Crystal record: Cs3NbSeTe3 (R3m)

This crystal was derived from K3NbSeTe3 (R3m; itself a constructed crystal) by replacing K by Cs.

Our DFT code relaxed the cell in r2SCAN, with our DFT code's soft PAW datasets, plane waves to 500 eV, Gaussian smearing of 0.02 eV. That geometry also served for the hybrid HSE06 (VASP). A copy was also relaxed with PBEsol (our DFT code).

Computing times, on virtual CPUs of a shared AMD EPYC server
Method | k-points | One run
r2SCAN (our DFT code) | 4×4×4 | 82 s on 1 CPU
PBEsol (our DFT code) | 4×4×4 | 55 s on 1 CPU
r2SCAN+D3(BJ) (our DFT code) | 4×4×4 | 88 s on 2 CPUs
HLE17 (VASP) | 4×4×4 | not given
r2SCAN0 (VASP) | 3×3×3 | not given
HSE06 (VASP) | 3×3×3 | not given
PBEsol+DMFT (w2dynamics) | 6×6×6 | not given
One run is the wall time to compute the 8-atom cell from scratch, at fixed geometry with those k-points, plus any analysis of its bands, orbitals and charges, which differs between methods. DMFT's k-points and times are for primitive cells, which can have fewer atoms, and one run covers its bands and all the iterations of its loop.

Spin-orbit coupling is left out of the properties listed below, though the crystal holds Te.

The crystal is trigonal (R3m). Its primitive cell in POSCAR format:
Cs3NbSeTe3
1.0
6.5697 3.793 2.547
-6.5697 3.793 2.547
0 -7.5861 2.547
Cs Se Nb Te
3 1 1 3
Direct
0.8418 0.2996 0.8418
0.2996 0.8418 0.8418
0.8418 0.8418 0.2996
0.0657 0.0657 0.0657
0.3757 0.3757 0.3757
0.3723 0.7036 0.3723
0.7036 0.3723 0.3723
0.3723 0.3723 0.7036

Method | Band gap (eV) | Formation energy (eV/atom) | Volume per atom (Å³) | Harmonic-mean electron mass (m_e)
r2SCAN | 1.70 | −1.118 | 47.60 | 1.070
HSE06 | 2.13 | n/a | n/a | n/a
PBEsol | 1.41 | −0.865 | 44.76 | 1.007

In r2SCAN the gap is direct; the valence edge is mainly Te p; the conduction edge is mainly Nb d. HLE17 in the program VASP disagrees on the harmonic-mean electron mass, giving 1.532 m_e. r2SCAN0 typically makes a semiconductor's gap 0.7 eV too wide. The hybrid r2SCAN0 in the program VASP disagrees on the band gap, giving 2.98 eV. Dynamical mean-field theory (PBEsol+DMFT in w2dynamics; U = 3 eV and J = 0.48 eV on Nb d; a static U of 3 eV on Se p and 2 eV on Te p) describes the paramagnet at 600 K. Such results depend on U and J, and a gap is typically 0.6 eV off. The paramagnet is an insulator, whose states are 1% Nb d just below the gap and 61% just above. It has a gap of about 1.6 eV and no large unscreened d moment.

At 0 K, r2SCAN finds no imaginary vibration at the zone centre, though PBEsol finds almost no stiffness against one strain.